Relaxed structures from a DFT study of these cases:
- a Ga vacancy with added H near the interface of amorphous SiO2 on amorphous InGaZnO4 (model 2)
- a Ga vacancy near the interface of amorphous SiO2 on amorphous InGaZnO4 (model 2)

They can include metastable forms and reference structures, such as a clean host or a free molecule. Learned potentials proposed many of the starting structures, and made any amorphous part.

A periodic cell (Ga19In20O150Si35Zn20, charge -3), relaxed in r2SCAN:
244
Lattice="11 0 0 0 11 0 0 0 26.7144" pbc="T T T"
In 8.395 5.873 0.136
In 0.015 9.04 0.083
O 3.473 9.084 0.116
Zn 9.032 1.146 0.233
O 7.015 1.502 0.171
O 7.22 4.027 0.569
Zn 10.695 3.535 0.664
O 6.695 7.03 0.759
O 6.834 9.622 0.957
O 9.768 10.539 1.013
Ga 2.561 10.545 1.112
Zn 2.677 7.582 1.262
O 9.725 7.778 1.274
Zn 6.081 0.409 1.45
O 3.945 6.233 1.686
O 4.249 0.022 1.817
O 9.504 2.388 1.779
Zn 2.344 2.55 1.769
O 1.449 9.184 1.819
O 0.99 4.049 2.083
O 9.06 5.32 2.11
O 1.622 0.852 2.166
In 8.498 9.206 2.291
Zn 10.684 6.529 2.384
Zn 10.55 0.726 2.473
In 7.87 3.408 2.589
In 5.714 6.626 2.592
O 3.619 3.351 2.879
O 1.477 6.821 2.928
O 6.546 1.85 3.195
In 2.831 5.225 3.216
O 7.471 7.6 3.462
Ga 4.51 10.216 3.482
O 6.721 5.013 3.638
O 8.908 10.797 3.566
Ga 1.606 8.565 3.661
O 3.507 8.704 3.699
O 6.324 10.162 3.739
In 0.054 3.61 3.902
Ga 8.465 5.925 3.878
Zn 4.771 2.353 4.042
O 0.122 1.613 4.237
Zn 1.875 0.809 4.323
O 9.088 4.005 4.402
O 4.432 6.241 4.395
O 10.066 6.669 4.416
O 3.814 0.597 4.483
Ga 7.307 0.634 4.481
O 0.88 9.989 4.619
O 1.567 4.61 5.101
Zn 6.839 8.638 5.108
Zn 10.055 0.098 5.205
Ga 5.679 5.11 5.351
Ga 3.694 7.675 5.475
O 1.777 7.753 5.544
O 4.5 3.629 5.574
O 8.59 1.317 5.677
O 5.007 8.967 5.963
O 6.117 1.02 6.108
O 6.657 6.686 6.077
O 8.223 9.56 6.098
In 0.19 6.302 6.16
O 2.365 1.791 6.274
Ga 2.756 3.61 6.269
O 6.963 4.162 6.415
In 4.255 0.097 6.526
In 8.993 3.19 6.487
Ga 1.072 9.464 6.485
O 0.012 10.979 6.94
O 9.466 5.233 7.038
O 3.996 6.561 6.986
O 2.67 9.912 7.25
Zn 7.711 0.352 7.348
Zn 6.05 2.672 7.341
Ga 7.69 5.737 7.323
O 10.91 2.97 7.373
O 10.785 8.299 7.364
Ga 0.962 1.452 7.493
Zn 5.579 7.669 7.467
Ga 8.965 8.803 7.574
O 2.79 4.202 7.991
O 0.961 6.022 8.109
O 7.933 2.219 8.172
O 8.216 7.313 8.347
Ga 2.923 6.079 8.412
O 4.844 0.186 8.5
Zn 0.121 4.354 8.759
O 8.283 10.058 8.778
O 5.227 3.014 9.035
O 7.098 5.207 9.045
O 1.803 1.472 9.129
O 5.397 8.379 9.15
Ga 0.568 7.776 9.151
O 2.429 7.767 9.204
In 3.62 9.527 9.152
Zn 2.929 3.17 9.616
Ga 8.703 6.038 9.815
Ga 8.566 2.57 9.863
Ga 5.579 4.603 9.92
O 4.112 5.777 9.908
O 9.963 1.383 10.014
O 0.391 9.5 9.987
Zn 9.722 10.468 10.061
O 9.389 4.268 10.151
O 10.346 6.918 10.214
In 5.007 1.206 10.322
In 6.985 8.758 10.381
Ga 0.654 1.895 10.513
O 0.981 3.723 10.479
O 3.45 10.685 10.902
O 7.408 2.003 11.219
O 3.822 2.647 11.23
O 7.957 6.974 11.205
O 6.038 10.525 11.192
Ga 3.858 6.878 11.477
O 8.689 9.573 11.539
In 1.569 10.027 11.629
O 5.955 4.645 11.747
Zn 10.785 4.586 11.776
O 5.475 7.826 12.017
O 2.884 8.341 11.969
O 0.839 1.013 12.076
In 9.844 7.768 12.245
In 7.548 0.164 12.438
O 3.123 5.591 12.541
Zn 7.21 3.308 12.634
In 4.402 9.685 12.677
O 10.985 6.122 12.823
In 4.195 3.859 12.921
In 6.849 6.328 12.854
O 0.306 9.036 13.139
O 8.269 4.703 13.427
O 10.498 3.463 13.583
O 5.773 2.545 13.705
Zn 1.65 5.976 13.732
O 2.436 10.417 13.685
O 8.874 0.744 13.817
O 8.385 7.477 13.847
O 5.742 10.914 13.832
In 0.973 1.963 13.908
O 2.718 3.143 14.112
O 5.521 5.937 14.344
Si 1.131 9.741 14.366
Si 9.349 4.141 14.527
Si 5.512 1.289 14.732
O 0.101 10.92 14.885
Si 9.476 10.967 15.084
O 3.962 7.979 15.273
Si 8.121 8.085 15.317
O 8.82 9.526 15.313
O 4.052 1.365 15.355
O 8.475 3.099 15.416
O 1.956 6.261 15.549
Si 5.283 7.035 15.487
O 6.515 8.113 15.543
O 1.467 8.844 15.642
O 9.909 5.157 15.692
Si 3.001 2.597 15.826
O 6.637 1.313 15.917
O 1.389 2.215 15.863
Si 2.517 7.658 16.019
O 3.95 3.987 16.072
O 9.193 0.798 16.438
Si 8.041 1.928 16.428
O 8.744 7.278 16.566
O 5.133 6.235 16.889
Si 9.416 5.899 17.053
Si 4.635 4.74 17.298
O 3.096 2.211 17.504
O 2.783 7.816 17.611
O 5.932 3.973 17.889
O 8.337 5.048 17.906
O 7.979 2.446 17.962
O 10.57 6.288 18.131
O 0.736 0.858 18.349
Si 7.411 3.862 18.487
Si 2.011 1.908 18.597
O 3.654 4.922 18.579
O 1.312 3.247 19.229
Si 2.692 8.04 19.185
O 9.916 9.871 19.266
Si 10.901 0.165 19.538
O 3.107 9.55 19.581
Si 10.931 6.656 19.667
O 1.203 7.643 19.683
O 2.912 1.22 19.796
O 3.692 7.096 20.028
O 7.406 3.889 20.119
Si 3.838 5.493 20.068
O 9.945 1.226 20.344
O 9.781 7.526 20.448
O 0.195 5.271 20.49
Si 2.619 10.801 20.478
Si 1.286 4.062 20.61
Si 9.356 9.079 20.602
O 1.02 10.66 20.619
O 5.281 5.256 20.713
O 2.707 4.763 20.97
O 7.758 9.121 20.968
Si 6.511 4.459 21.345
Si 9.428 0.673 21.779
O 1.005 2.978 21.798
O 9.873 10.069 21.842
O 7.803 0.611 21.887
O 3.27 10.821 21.943
O 5.894 3.254 22.247
Si 7.275 10.085 22.212
O 7.343 5.468 22.284
O 5.679 9.946 22.3
O 10.057 1.603 22.938
Si 4.441 10.699 23.015
Si 0.486 2.345 23.176
O 9.623 5.05 23.446
O 8.77 7.456 23.383
O 5.007 1.12 23.532
Si 8.247 5.919 23.545
Si 5.37 2.681 23.645
O 7.877 9.811 23.703
O 1.388 1.278 24.028
O 3.99 3.392 24.19
O 0.476 3.531 24.261
O 0.952 6.047 24.306
O 3.837 9.901 24.277
Si 8.864 8.719 24.397
Si 10.781 4.944 24.542
O 6.523 2.933 24.771
O 3.262 7.359 24.817
O 10.324 9.169 24.85
O 7.562 5.705 24.964
Si 2.087 6.402 25.406
Si 3.995 8.717 25.357
O 5.59 8.469 25.481
Si 1.211 1.31 25.659
Si 3.485 3.541 25.722
O 8.141 8.295 25.812
O 2.777 4.981 25.913
O 10.233 4.951 26.09
O 10.789 1.864 26.206
O 2.389 2.396 26.252
O 1.541 10.851 26.264
Si 6.398 2.955 26.394
O 1.327 7.172 26.604
Si 6.732 8.404 26.596
O 4.782 3.193 26.666

A periodic cell (Ga19In20O150Si35Zn20, charge -2, net moment 1 μB), relaxed in r2SCAN:
244
Lattice="11 0 0 0 11 0 0 0 26.7144" pbc="T T T"
In 8.393 5.878 0.139
In 0.008 9.034 0.076
O 3.47 9.077 0.113
Zn 9.032 1.147 0.234
O 7.016 1.508 0.172
O 7.218 4.031 0.575
Zn 10.694 3.535 0.659
O 6.682 7.025 0.755
O 6.825 9.616 0.95
O 9.762 10.535 1.012
Ga 2.556 10.536 1.105
Zn 2.671 7.574 1.254
O 9.716 7.772 1.269
Zn 6.063 0.398 1.408
O 3.938 6.227 1.69
O 4.243 0.018 1.811
O 9.51 2.389 1.787
Zn 2.345 2.546 1.758
O 1.444 9.177 1.815
O 0.991 4.046 2.078
O 9.059 5.317 2.116
O 1.619 0.847 2.161
In 8.49 9.205 2.283
Zn 10.678 6.527 2.381
Zn 10.546 0.719 2.469
In 7.868 3.405 2.587
In 5.707 6.621 2.59
O 3.603 3.34 2.895
O 1.467 6.813 2.929
O 6.545 1.855 3.204
In 2.822 5.219 3.212
O 7.463 7.596 3.458
Ga 4.511 10.207 3.472
O 6.718 5.009 3.639
O 8.905 10.792 3.566
Ga 1.602 8.558 3.651
O 3.505 8.698 3.7
O 6.322 10.157 3.74
In 0.043 3.597 3.884
Ga 8.46 5.925 3.876
Zn 4.773 2.346 4.038
O 0.123 1.604 4.243
Zn 1.876 0.798 4.291
O 9.087 4.001 4.412
O 4.427 6.229 4.406
O 10.055 6.671 4.426
O 3.812 0.587 4.473
Ga 7.306 0.631 4.472
O 0.877 9.98 4.613
O 1.554 4.6 5.105
Zn 6.837 8.638 5.095
Zn 10.056 0.091 5.197
Ga 5.688 5.094 5.342
O 1.77 7.743 5.541
Ga 3.689 7.671 5.472
O 4.51 3.615 5.586
O 8.585 1.3 5.684
O 5.007 8.961 5.961
O 6.11 1.012 6.12
In 0.199 6.283 6.145
O 6.665 6.67 6.076
O 8.217 9.548 6.104
O 2.378 1.779 6.27
Ga 2.757 3.602 6.255
O 6.965 4.151 6.426
In 4.244 0.091 6.51
In 8.988 3.175 6.485
Ga 1.064 9.445 6.471
O 0.009 10.96 6.94
O 3.979 6.586 7.007
O 9.481 5.215 7.07
O 2.665 9.879 7.242
Zn 7.702 0.338 7.336
Zn 6.035 2.666 7.348
Ga 7.699 5.723 7.321
O 10.904 2.947 7.378
Zn 5.593 7.661 7.445
O 10.787 8.284 7.375
Ga 0.966 1.436 7.468
Ga 8.969 8.787 7.566
O 2.792 4.194 7.982
O 0.974 6.027 8.11
O 7.912 2.209 8.182
Ga 2.926 6.064 8.422
O 8.219 7.303 8.356
O 4.82 0.172 8.497
Zn 0.113 4.353 8.731
O 8.277 10.039 8.778
O 7.103 5.193 9.049
O 1.815 1.45 9.107
O 5.208 2.998 9.067
O 5.405 8.353 9.137
In 3.631 9.487 9.108
Ga 0.568 7.743 9.151
O 2.439 7.729 9.314
Zn 2.948 3.136 9.581
Ga 8.701 6.03 9.817
Ga 8.557 2.572 9.862
Ga 5.591 4.604 9.917
O 4.105 5.746 9.927
O 9.949 1.378 9.996
O 0.378 9.459 10.002
Zn 9.734 10.464 10.03
O 9.387 4.263 10.162
O 10.353 6.884 10.228
In 4.988 1.161 10.319
In 7.005 8.765 10.336
Ga 0.645 1.89 10.458
O 0.986 3.715 10.464
O 3.464 10.573 10.908
O 3.763 2.565 11.246
O 7.948 6.981 11.202
O 6.055 10.516 11.186
O 7.423 2.013 11.25
Ga 3.826 6.872 11.471
O 8.706 9.574 11.527
In 1.575 9.964 11.622
Zn 10.812 4.642 11.726
O 5.947 4.639 11.758
O 0.826 0.962 12
O 5.442 7.82 11.991
In 9.832 7.795 12.238
O 2.827 8.267 12.154
In 7.574 0.164 12.412
O 3.112 5.552 12.544
Zn 7.215 3.321 12.653
In 4.413 9.651 12.688
O 10.97 6.148 12.826
In 6.845 6.346 12.85
In 4.178 3.833 12.853
O 0.288 9.081 13.194
O 8.293 4.712 13.432
O 10.529 3.446 13.588
O 5.733 2.579 13.723
Zn 1.66 6.166 13.673
O 2.432 10.506 13.678
O 8.893 0.725 13.814
In 0.936 1.897 13.801
O 8.375 7.513 13.842
O 5.745 10.931 13.814
O 2.72 3.012 14.112
O 5.546 6.027 14.374
Si 1.155 9.8 14.376
Si 9.379 4.145 14.525
Si 5.529 1.29 14.725
O 0.155 0.041 14.894
Si 9.504 10.983 15.091
O 4.015 8.091 15.319
Si 8.17 8.1 15.33
O 8.954 9.506 15.336
O 4.083 1.357 15.406
O 8.496 3.1 15.408
O 2.011 6.363 15.492
Si 5.323 7.122 15.519
O 6.569 8.182 15.598
O 9.955 5.141 15.697
O 1.509 8.945 15.673
O 1.391 2.574 15.77
Si 3.088 2.624 15.817
O 6.66 1.318 15.897
Si 2.556 7.743 16.028
O 3.986 3.99 16.089
O 9.209 0.81 16.441
Si 8.054 1.94 16.426
O 8.778 7.256 16.558
O 5.128 6.289 16.901
Si 9.461 5.89 17.058
Si 4.671 4.788 17.305
O 2.913 2.136 17.423
O 2.779 7.841 17.627
O 5.973 4.013 17.858
O 8.391 5.036 17.92
O 7.98 2.446 17.959
O 10.611 6.292 18.133
O 0.67 0.885 18.35
Si 7.439 3.87 18.494
Si 1.946 1.903 18.642
O 3.674 4.897 18.577
O 1.304 3.266 19.245
Si 2.695 8.044 19.205
O 9.891 9.869 19.268
Si 10.858 0.165 19.551
O 3.116 9.549 19.613
Si 10.936 6.665 19.68
O 1.21 7.652 19.71
O 2.909 1.215 19.767
O 3.702 7.084 20.016
O 7.408 3.883 20.12
Si 3.844 5.484 20.071
O 9.915 1.229 20.357
O 9.772 7.527 20.442
O 0.19 5.281 20.508
Si 2.613 10.806 20.49
Si 1.276 4.074 20.637
Si 9.335 9.075 20.61
O 1.011 10.679 20.602
O 5.285 5.241 20.708
O 2.707 4.762 20.969
O 7.74 9.116 20.975
Si 6.514 4.449 21.353
Si 9.406 0.671 21.796
O 0.996 2.974 21.804
O 9.864 10.069 21.84
O 7.783 0.604 21.899
O 3.258 10.869 21.95
O 5.893 3.241 22.246
Si 7.251 10.078 22.219
O 7.341 5.462 22.284
O 5.654 9.944 22.294
O 10.044 1.603 22.946
Si 4.429 10.706 23.024
Si 0.474 2.341 23.187
O 9.619 5.045 23.445
O 8.767 7.452 23.379
Si 8.245 5.915 23.548
O 5.014 1.114 23.553
Si 5.372 2.679 23.652
O 7.857 9.8 23.705
O 1.38 1.273 24.03
O 3.988 3.389 24.189
O 0.471 3.531 24.266
O 0.947 6.045 24.301
O 3.815 9.895 24.271
Si 8.854 8.714 24.397
Si 10.776 4.944 24.544
O 6.524 2.941 24.773
O 3.258 7.353 24.813
O 10.311 9.174 24.847
O 7.559 5.702 24.966
Si 2.081 6.397 25.402
Si 3.986 8.712 25.352
O 5.583 8.472 25.47
Si 1.207 1.305 25.661
Si 3.482 3.539 25.721
O 8.134 8.285 25.811
O 2.769 4.976 25.911
O 10.229 4.953 26.091
O 10.786 1.862 26.208
O 2.389 2.39 26.252
O 1.534 10.844 26.262
Si 6.397 2.962 26.396
O 1.321 7.169 26.599
Si 6.722 8.397 26.59
O 4.779 3.194 26.667

A periodic cell (Ga19In20O150Si35Zn20, charge -1, net moment 2 μB), relaxed in r2SCAN:
244
Lattice="11 0 0 0 11 0 0 0 26.7144" pbc="T T T"
O 6.994 1.472 0.149
In 8.399 5.816 0.121
In 10.989 9.031 0.077
O 3.494 9.076 0.1
Zn 9.038 1.158 0.239
O 7.243 3.977 0.571
Zn 10.723 3.525 0.658
O 6.676 6.935 0.732
O 6.799 9.512 0.914
Zn 5.913 0.216 1.022
O 9.744 10.541 1.013
Ga 2.542 10.522 1.097
Zn 2.68 7.568 1.237
O 9.718 7.799 1.297
O 3.95 6.233 1.702
O 4.234 0.021 1.795
O 9.532 2.39 1.794
Zn 2.366 2.541 1.761
O 1.452 9.166 1.813
O 1.018 4.046 2.074
O 9.077 5.32 2.115
O 1.628 0.839 2.16
In 8.477 9.233 2.288
Zn 10.692 6.554 2.379
Zn 10.553 0.721 2.476
In 7.9 3.415 2.611
In 5.724 6.63 2.596
O 1.482 6.817 2.944
O 3.577 3.325 2.966
In 2.836 5.226 3.212
O 6.599 1.974 3.368
O 7.471 7.616 3.454
Ga 4.571 10.232 3.464
Ga 1.63 8.569 3.644
O 8.942 10.807 3.581
O 6.753 5.04 3.658
O 3.538 8.723 3.698
O 6.374 10.172 3.754
In 0.073 3.593 3.877
Ga 8.488 5.95 3.869
Zn 4.814 2.37 4.065
Zn 1.919 0.79 4.265
O 0.169 1.605 4.263
O 9.135 4.022 4.427
O 4.458 6.229 4.419
O 10.066 6.713 4.434
O 3.855 0.591 4.481
Ga 7.348 0.661 4.478
O 0.919 9.985 4.629
O 1.57 4.606 5.127
Zn 6.88 8.663 5.102
Zn 10.095 0.087 5.203
Ga 5.74 5.109 5.353
Ga 3.716 7.686 5.448
O 1.793 7.748 5.546
O 8.63 1.296 5.723
O 4.555 3.63 5.65
O 5.03 8.97 5.961
In 0.219 6.305 6.142
O 6.714 6.693 6.113
O 8.278 9.524 6.131
O 6.15 0.98 6.176
Ga 2.78 3.588 6.229
O 2.436 1.758 6.298
O 7.022 4.175 6.437
In 4.274 0.079 6.527
In 9.031 3.189 6.493
Ga 1.1 9.429 6.481
O 3.984 6.601 6.997
O 0.034 10.933 6.959
O 9.552 5.224 7.074
Zn 7.757 0.344 7.343
Zn 6.073 2.67 7.311
Ga 7.778 5.749 7.332
O 2.694 9.848 7.285
O 10.95 2.92 7.37
Zn 5.605 7.666 7.429
O 10.85 8.287 7.45
Ga 1.001 1.402 7.454
Ga 9.03 8.785 7.597
O 2.678 4.165 7.988
O 1.05 6.111 8.139
O 7.942 2.231 8.204
Ga 2.979 6.061 8.412
O 8.341 7.29 8.433
O 4.782 0.22 8.549
Zn 0.508 4.283 8.617
O 8.302 10.04 8.798
O 5.212 3.009 9.026
O 7.16 5.199 9.041
O 1.817 1.424 9.117
O 5.428 8.381 9.106
In 3.657 9.516 9.144
Ga 0.625 7.716 9.237
Zn 3.099 2.987 9.473
O 2.531 7.682 9.527
O 4.197 5.737 9.819
Ga 8.542 2.572 9.898
Ga 5.648 4.597 9.881
Ga 8.712 5.984 9.901
O 9.946 1.395 10.047
Zn 9.753 10.493 10.041
O 0.358 9.405 10.098
In 7.022 8.79 10.302
In 5.129 1.169 10.365
O 10.417 6.824 10.366
Ga 0.66 1.905 10.463
O 0.935 3.728 10.467
O 9.2 4.239 10.467
O 3.466 10.479 10.993
O 7.319 1.968 11.223
O 3.79 2.506 11.214
O 7.944 7.033 11.22
O 6.061 10.47 11.214
Ga 3.768 6.92 11.285
O 8.703 9.635 11.547
O 5.948 4.64 11.729
In 1.566 9.97 11.696
Zn 10.703 4.516 11.771
O 5.368 7.83 11.92
O 0.828 0.985 12.02
O 3.097 5.543 12.335
In 9.741 7.925 12.275
O 2.733 8.168 12.307
In 7.529 0.168 12.465
Zn 7.195 3.328 12.62
O 0.054 6.24 12.62
In 4.136 3.841 12.783
In 6.776 6.359 12.823
In 4.386 9.601 12.761
O 0.266 9.067 13.287
Zn 1.877 6.588 13.405
O 8.232 4.721 13.461
O 10.498 3.531 13.587
O 5.706 2.589 13.692
O 2.409 10.504 13.713
O 8.877 0.788 13.812
In 0.907 1.957 13.805
O 5.711 10.94 13.832
O 8.359 7.473 13.857
O 2.711 3.033 14.076
O 5.464 6.087 14.339
Si 1.125 9.85 14.446
Si 9.317 4.165 14.552
Si 5.492 1.321 14.718
O 0.12 0.102 14.9
Si 9.467 0.018 15.086
O 8.918 9.526 15.247
O 1.903 6.521 15.274
Si 8.147 8.115 15.331
O 4.046 1.397 15.392
O 8.508 3.088 15.437
O 3.988 8.143 15.353
Si 5.286 7.151 15.522
O 6.546 8.199 15.578
O 9.894 5.199 15.679
O 1.348 2.665 15.758
Si 3.049 2.668 15.791
O 1.501 9.065 15.781
O 6.619 1.355 15.893
Si 2.5 7.792 16.012
O 3.934 4.033 16.085
O 9.141 0.782 16.461
Si 8.015 1.94 16.45
O 8.767 7.316 16.579
O 5.115 6.299 16.891
Si 9.42 5.925 17.064
Si 4.646 4.801 17.305
O 2.84 2.137 17.38
O 2.7 7.706 17.609
O 5.943 4.005 17.832
O 8.334 5.062 17.892
O 7.956 2.459 17.973
O 10.581 6.279 18.137
O 0.622 0.881 18.34
Si 7.403 3.887 18.488
Si 1.903 1.892 18.625
O 3.659 4.901 18.581
O 1.283 3.257 19.239
Si 2.65 8.01 19.182
O 9.864 9.852 19.266
Si 10.828 0.15 19.548
O 3.066 9.533 19.521
O 2.889 1.19 19.722
Si 10.904 6.644 19.689
O 1.174 7.634 19.719
O 3.671 7.085 20.012
O 7.377 3.902 20.108
Si 3.819 5.485 20.079
O 9.892 1.208 20.367
O 9.737 7.505 20.442
Si 2.594 10.776 20.441
O 0.159 5.258 20.509
Si 1.255 4.059 20.636
Si 9.316 9.057 20.611
O 0.994 10.662 20.582
O 5.259 5.252 20.72
O 2.68 4.758 20.968
O 7.723 9.102 20.977
Si 6.491 4.455 21.352
Si 9.399 0.648 21.811
O 0.99 2.948 21.795
O 9.855 10.043 21.843
O 7.778 0.584 21.932
O 3.252 10.809 21.898
O 5.876 3.241 22.24
Si 7.242 10.055 22.229
O 7.335 5.458 22.274
O 5.646 9.928 22.293
O 10.051 1.575 22.957
Si 4.408 10.687 22.995
Si 0.481 2.318 23.184
O 9.613 4.994 23.437
O 8.797 7.412 23.374
O 4.966 1.11 23.517
Si 8.249 5.883 23.537
Si 5.348 2.667 23.637
O 7.84 9.748 23.713
O 1.392 1.254 24.029
O 3.975 3.387 24.19
O 0.491 3.512 24.26
O 0.928 6.034 24.3
O 3.817 9.883 24.26
Si 8.859 8.675 24.389
Si 10.774 4.915 24.532
O 6.5 2.909 24.766
O 3.232 7.341 24.802
O 10.302 9.168 24.849
O 7.555 5.661 24.951
Si 3.982 8.688 25.329
Si 2.061 6.386 25.401
O 5.576 8.406 25.439
Si 1.209 1.293 25.658
Si 3.473 3.535 25.721
O 8.145 8.208 25.798
O 2.754 4.968 25.919
O 10.235 4.925 26.084
O 10.791 1.855 26.207
O 2.394 2.373 26.26
O 1.525 10.828 26.261
Si 6.386 2.944 26.387
Si 6.72 8.29 26.549
O 1.314 7.163 26.604
O 4.774 3.193 26.673

A periodic cell (Ga19In20O150Si35Zn20, charge -2, net moment 1 μB), relaxed in r2SCAN:
244
Lattice="11 0 0 0 11 0 0 0 26.7144" pbc="T T T"
In 8.377 5.765 0.102
In 0.01 9.038 0.111
O 6.985 1.431 0.151
O 3.526 9.072 0.16
Zn 9.038 1.151 0.255
O 7.249 3.932 0.526
Zn 10.718 3.532 0.661
O 6.694 6.91 0.727
O 6.845 9.496 0.929
O 9.768 10.549 1.01
Zn 5.956 0.194 1.118
Ga 2.56 10.534 1.147
Zn 2.689 7.573 1.282
O 9.752 7.825 1.336
O 3.988 6.24 1.689
O 4.253 0.034 1.839
O 9.524 2.396 1.771
Zn 2.357 2.55 1.792
O 1.459 9.185 1.846
O 1.02 4.058 2.057
O 9.082 5.314 2.081
O 1.645 0.85 2.189
In 8.515 9.243 2.331
Zn 10.721 6.555 2.388
Zn 10.571 0.748 2.497
In 7.908 3.421 2.618
In 5.751 6.644 2.607
O 3.607 3.347 2.931
O 1.529 6.834 2.925
In 2.877 5.247 3.22
O 6.615 1.973 3.381
O 7.507 7.613 3.449
Ga 4.6 10.245 3.513
O 8.961 10.876 3.544
O 6.774 5.053 3.646
Ga 1.648 8.577 3.683
O 3.557 8.746 3.708
O 6.415 10.189 3.751
In 0.107 3.618 3.881
Ga 8.529 5.948 3.864
Zn 4.825 2.389 4.054
O 0.173 1.629 4.262
Zn 1.938 0.831 4.354
O 9.159 4.034 4.397
O 4.473 6.259 4.404
O 10.14 6.67 4.4
O 3.906 0.61 4.535
Ga 7.394 0.675 4.501
O 0.938 10.011 4.666
O 1.599 4.641 5.099
Zn 6.934 8.645 5.129
Zn 10.092 0.036 5.223
Ga 5.745 5.145 5.357
Ga 3.754 7.707 5.465
O 1.834 7.758 5.533
O 4.56 3.662 5.592
O 8.696 1.361 5.715
O 5.085 8.999 5.942
O 8.517 9.454 5.902
O 6.655 6.741 6.123
O 2.382 1.8 6.235
Ga 2.79 3.614 6.192
In 0.262 6.322 6.197
O 6.25 0.946 6.251
O 7.064 4.218 6.378
In 9.12 3.297 6.49
Ga 1.149 9.47 6.513
In 4.376 0.028 6.557
O 9.519 5.357 7
O 4.033 6.618 6.996
O 0.066 10.976 7.012
Zn 6.218 2.703 7.294
Ga 7.738 5.804 7.326
O 2.771 9.819 7.277
Zn 7.935 0.524 7.383
O 0 3.022 7.434
O 10.922 8.287 7.42
Ga 1.009 1.476 7.492
Zn 5.564 7.736 7.542
Ga 9.091 8.795 7.478
O 2.774 4.068 7.983
O 8.099 2.376 8.186
O 1.152 6.08 8.176
O 8.216 7.432 8.348
Ga 3.045 5.987 8.398
O 4.441 0.629 8.59
O 8.493 10.159 8.611
Zn 3.57 2.393 8.917
O 5.308 3.207 8.862
Zn 0.753 4.133 8.853
O 7.189 5.259 9.041
O 5.47 8.855 9.02
O 1.869 1.531 9.115
Ga 0.732 7.786 9.23
In 3.548 9.772 9.274
O 2.641 7.755 9.526
Zn 10.117 10.627 9.695
O 4.296 5.891 9.76
Ga 8.744 6.131 9.832
O 0.77 9.653 9.844
Ga 8.614 2.764 9.916
Ga 5.647 4.654 9.939
O 10.363 7.089 10.211
In 7.183 9.009 10.171
O 9.649 1.327 10.45
O 9.344 4.414 10.365
O 1.059 4 10.716
O 3.801 2.631 10.877
O 7.845 7.151 11.125
In 5.221 1.224 11.224
O 7.254 2.315 11.166
Ga 3.645 7.062 11.151
O 9.026 9.625 11.208
O 3.632 10.612 11.234
O 6.494 10.64 11.307
Ga 2.127 2.796 11.551
In 1.527 10.322 11.698
O 5.874 4.775 11.757
In 8.32 0.505 11.887
Zn 10.647 4.645 11.868
O 5.163 7.868 11.986
O 1.064 1.324 12.119
O 2.88 5.778 12.216
In 9.669 7.91 12.199
O 2.493 8.347 12.213
Zn 6.87 3.421 12.743
In 6.638 6.457 12.709
O 10.695 6.268 12.903
Zn 1.458 6.862 13.023
In 4.15 9.434 13.041
O 0.089 9.29 13.136
O 5.664 2.002 13.335
O 2.414 3.275 13.356
O 10.251 3.449 13.628
O 7.977 4.766 13.615
O 8.12 7.583 13.787
O 8.757 0.648 13.851
O 2.292 10.487 13.872
In 0.786 2.063 14.041
In 3.466 4.912 13.951
O 5.376 10.538 14.194
O 5.248 6.099 14.366
Si 0.942 9.82 14.414
Si 5.37 1.067 14.64
Si 9.128 4.144 14.581
O 2.16 6.286 15.043
O 0.007 0.03 15.059
Si 9.346 10.927 15.131
O 3.92 1.507 15.251
Si 8.027 8.069 15.315
O 3.871 8.191 15.351
O 8.895 9.414 15.401
O 8.306 3.073 15.492
O 1.211 8.696 15.544
Si 5.164 7.199 15.563
O 9.836 5.074 15.742
O 6.432 8.169 15.652
O 6.414 1.333 15.875
O 1.486 2.551 15.869
Si 2.389 7.639 15.876
O 3.816 3.994 16.1
Si 3.04 2.474 16.157
Si 7.823 1.874 16.434
O 8.951 0.725 16.474
O 8.568 7.145 16.523
O 4.921 6.313 16.899
Si 9.331 5.843 17.068
Si 4.572 4.798 17.332
O 2.494 7.602 17.492
O 3.146 2.021 17.704
O 5.912 4.051 17.753
O 7.764 2.354 17.986
O 8.341 4.958 17.993
O 10.495 6.31 18.105
O 0.726 0.825 18.42
Si 7.329 3.815 18.489
O 3.625 4.821 18.627
Si 1.996 1.819 18.799
Si 2.559 7.965 19.059
O 1.359 3.221 19.284
O 9.837 9.833 19.273
O 2.967 9.502 19.367
Si 10.846 0.091 19.575
Si 10.838 6.616 19.661
O 1.134 7.571 19.702
O 3.65 7.093 19.862
O 2.858 1.115 19.989
O 7.232 3.838 20.102
Si 3.78 5.508 20.09
O 9.938 1.181 20.386
O 9.704 7.487 20.449
O 0.092 5.209 20.451
Si 2.555 10.61 20.486
Si 9.291 9.04 20.624
O 0.957 10.508 20.618
Si 1.232 4.065 20.654
O 5.212 5.321 20.761
O 2.618 4.843 20.994
O 7.705 9.095 21.004
Si 6.435 4.469 21.361
Si 9.411 0.635 21.828
O 0.979 2.963 21.817
O 7.788 0.581 21.946
O 9.835 10.024 21.858
O 3.226 10.435 21.92
O 7.365 5.441 22.231
O 5.799 3.285 22.257
Si 7.266 10.05 22.274
O 5.678 9.903 22.372
O 10.061 1.567 22.969
Si 4.384 10.614 23.014
Si 0.485 2.32 23.211
O 4.809 1.129 23.358
O 9.65 5.018 23.412
O 8.781 7.413 23.362
Si 8.261 5.872 23.512
Si 5.267 2.647 23.623
O 7.887 9.759 23.749
O 1.402 1.254 24.041
O 3.929 3.39 24.208
O 0.5 3.522 24.269
O 0.958 6.043 24.31
Si 8.888 8.653 24.407
O 3.855 9.916 24.359
Si 10.793 4.933 24.532
O 6.438 2.796 24.746
O 3.254 7.356 24.833
O 7.556 5.612 24.91
O 10.337 9.121 24.861
Si 2.078 6.401 25.428
Si 4.011 8.688 25.395
O 5.604 8.398 25.466
Si 1.218 1.287 25.68
Si 3.461 3.539 25.751
O 8.17 8.163 25.802
O 2.761 4.98 25.947
O 10.236 4.935 26.07
O 10.792 1.851 26.195
O 2.383 2.382 26.275
O 1.555 10.83 26.284
Si 6.372 2.889 26.377
O 1.327 7.179 26.622
Si 6.754 8.277 26.572
O 4.771 3.182 26.675
